Relaxed structures: P6/mmm MgB2(10-11) on R3m RbIO3(11-20)

4 cells of MgB2(10-11) on 2 of RbIO3(11-20), with [1-210] along [1-102]; the film is strained by +3.1% and +1.8% in the plane and −1.1% along its normal. The learned potential PET-MAD placed the film on the substrate, for up to three pairs of terminations. DFT then relaxed up to 6 Å on each side of the interface, with the rest of the substrate held and the rest of the film rigid, and the same atoms of each slab alone.

The interface (48 B, 12 I, 24 Mg, 36 O and 12 Rb atoms), relaxed in r2SCAN+rVV10:
132
Lattice="0.0132 6.3239 0 -8.9367 0 0 0 0 44.8" pbc="T T F"
O -6.661 1.741 6.881
O -2.193 1.741 6.881
I -6.609 0.272 7.94
I -2.141 0.272 7.94
O -4.798 6.238 8.005
O -0.33 6.238 8.005
Rb -8.902 3.224 8.089
Rb -4.433 3.224 8.089
O -6.841 1.084 9.56
O -2.373 1.084 9.56
O -6.773 4.351 9.731
O -2.305 4.351 9.731
O -4.817 2.99 11.162
O -0.349 2.99 11.162
I -6.64 3.216 11.163
I -2.171 3.216 11.163
Rb -4.486 6.262 11.174
Rb -0.017 6.262 11.174
O -6.787 4.411 12.548
O -2.319 4.411 12.548
O -6.794 1.249 12.946
O -2.325 1.249 12.946
I -6.647 0.079 14.325
I -2.178 0.079 14.325
Rb -4.461 3.163 14.325
Rb 0.007 3.163 14.325
O -4.831 6.191 14.325
O -0.363 6.191 14.325
O -6.794 1.249 15.705
O -2.325 1.249 15.705
O -6.787 4.411 16.104
O -2.319 4.411 16.104
Rb -4.468 0.001 17.483
Rb 0.001 0.001 17.483
O -4.838 3.029 17.483
O -0.369 3.029 17.483
I -6.64 3.241 17.483
I -2.172 3.241 17.483
O -6.787 4.411 18.862
O -2.319 4.411 18.862
O -6.794 1.249 19.261
O -2.325 1.249 19.261
Rb -0.043 3.221 20.625
O -0.327 6.209 20.621
I -6.675 0.137 20.685
I -2.154 0.107 20.669
O -4.853 6.24 20.748
Rb -4.357 3.202 20.773
O -6.877 1.378 21.994
O -2.257 1.361 21.972
O -2.295 4.747 22.537
O -6.937 4.824 23.059
Rb -4.387 0.186 23.586
Rb -0.092 0.413 23.629
O -4.867 2.973 23.683
I -1.811 3.673 24.086
I -6.565 3.412 24.206
O -8.275 5.337 25.949
O -5.856 0.691 26.196
O -1.426 2.005 26.308
Mg -6.445 5.205 26.606
B -4.747 0.633 27.047
Mg -2.239 3.64 27.139
B -8.88 5.263 27.122
B -0.339 2.061 27.194
B -4.557 3.729 27.261
Mg -2.311 0.59 27.372
Mg -6.798 2.032 27.377
B -4.169 5.309 27.573
B -4.235 2.179 27.723
B -8.76 0.581 27.936
B -8.728 3.592 27.859
B -7.614 3.697 29.129
B -3.101 5.258 29.12
B -7.63 0.492 29.162
B -3.149 2.152 29.17
Mg -5.123 0.511 29.54
Mg -0.654 5.258 29.527
Mg -0.674 2.116 29.626
Mg -5.15 3.702 29.558
B -2.643 0.532 29.816
B -2.599 3.706 29.825
B -7.031 2.098 29.883
B -7.035 5.257 29.891
B -5.991 2.106 31.25
B -5.981 5.267 31.246
B -1.531 0.514 31.279
B -1.517 3.7 31.279
Mg -7.958 0.518 31.63
Mg -3.466 2.11 31.616
Mg -7.951 3.687 31.63
Mg -3.465 5.268 31.611
B -5.444 0.523 31.984
B -0.972 2.104 31.984
B -5.437 3.685 31.984
B -0.965 5.266 31.984
B -4.349 0.522 33.374
B -8.814 2.103 33.374
B -4.342 3.684 33.374
B -8.807 5.265 33.374
Mg -1.849 0.524 33.705
Mg -6.314 2.105 33.705
Mg -1.842 3.686 33.705
Mg -6.307 5.267 33.705
B -8.271 0.523 34.066
B -3.799 2.104 34.066
B -8.264 3.685 34.066
B -3.792 5.266 34.066
B -7.188 0.522 35.481
B -2.717 2.103 35.481
B -7.182 3.684 35.481
B -2.71 5.265 35.481
Mg -4.692 0.524 35.715
Mg -0.221 2.105 35.715
Mg -4.686 3.686 35.715
Mg -0.214 5.267 35.715
B -2.244 0.522 36.163
B -6.709 2.103 36.163
B -2.237 3.684 36.163
B -6.702 5.265 36.163
B -1.151 0.521 37.735
B -5.616 2.102 37.735
B -1.144 3.683 37.735
B -5.609 5.264 37.735
Mg -7.622 0.525 37.914
Mg -3.15 2.106 37.914
Mg -7.615 3.687 37.914
Mg -3.144 5.268 37.914
B -5.196 0.522 38.049
B -0.725 2.103 38.049
B -5.189 3.684 38.049
B -0.718 5.265 38.049

The strained slab of P6/mmm MgB2(10-11) alone (48 B and 24 Mg atoms), relaxed in r2SCAN+rVV10:
72
Lattice="0.0132 6.3239 0 -8.9367 0 0 0 0 24" pbc="T T F"
B -4.558 0.499 6.542
B -0.086 2.08 6.542
B -4.551 3.661 6.542
B -0.08 5.242 6.542
Mg -2.152 0.497 6.74
Mg -6.617 2.078 6.74
Mg -2.145 3.659 6.74
Mg -6.61 5.24 6.74
B -8.63 0.498 6.852
B -4.158 2.079 6.852
B -8.623 3.66 6.852
B -4.151 5.241 6.852
B -7.559 0.496 8.492
B -3.087 2.077 8.492
B -7.553 3.658 8.492
B -3.081 5.239 8.492
Mg -5.116 0.494 8.927
Mg -0.644 2.075 8.927
Mg -5.109 3.656 8.927
Mg -0.638 5.237 8.927
B -2.62 0.495 9.15
B -7.085 2.076 9.15
B -2.614 3.657 9.15
B -7.079 5.238 9.15
B -1.519 0.494 10.598
B -5.984 2.075 10.598
B -1.513 3.656 10.598
B -5.978 5.237 10.598
Mg -7.956 0.493 10.96
Mg -3.484 2.074 10.96
Mg -7.949 3.655 10.96
Mg -3.478 5.236 10.96
B -5.45 0.493 11.307
B -0.979 2.074 11.307
B -5.444 3.655 11.307
B -0.972 5.236 11.307
B -4.356 0.492 12.697
B -8.821 2.073 12.697
B -4.349 3.654 12.697
B -8.814 5.235 12.697
Mg -1.855 0.494 13.028
Mg -6.321 2.075 13.028
Mg -1.849 3.655 13.028
Mg -6.314 5.236 13.028
B -8.277 0.493 13.389
B -3.805 2.074 13.389
B -8.271 3.655 13.389
B -3.799 5.236 13.389
B -7.195 0.491 14.804
B -2.723 2.072 14.804
B -7.188 3.653 14.804
B -2.717 5.234 14.804
Mg -4.699 0.494 15.038
Mg -0.227 2.075 15.038
Mg -4.692 3.656 15.038
Mg -0.221 5.237 15.038
B -2.251 0.491 15.486
B -6.716 2.072 15.486
B -2.244 3.653 15.486
B -6.709 5.234 15.486
B -1.158 0.491 17.058
B -5.623 2.072 17.058
B -1.151 3.653 17.058
B -5.616 5.234 17.058
Mg -7.629 0.495 17.237
Mg -3.157 2.076 17.237
Mg -7.622 3.657 17.237
Mg -3.151 5.238 17.237
B -5.203 0.491 17.372
B -0.731 2.072 17.372
B -5.196 3.653 17.372
B -0.725 5.234 17.372
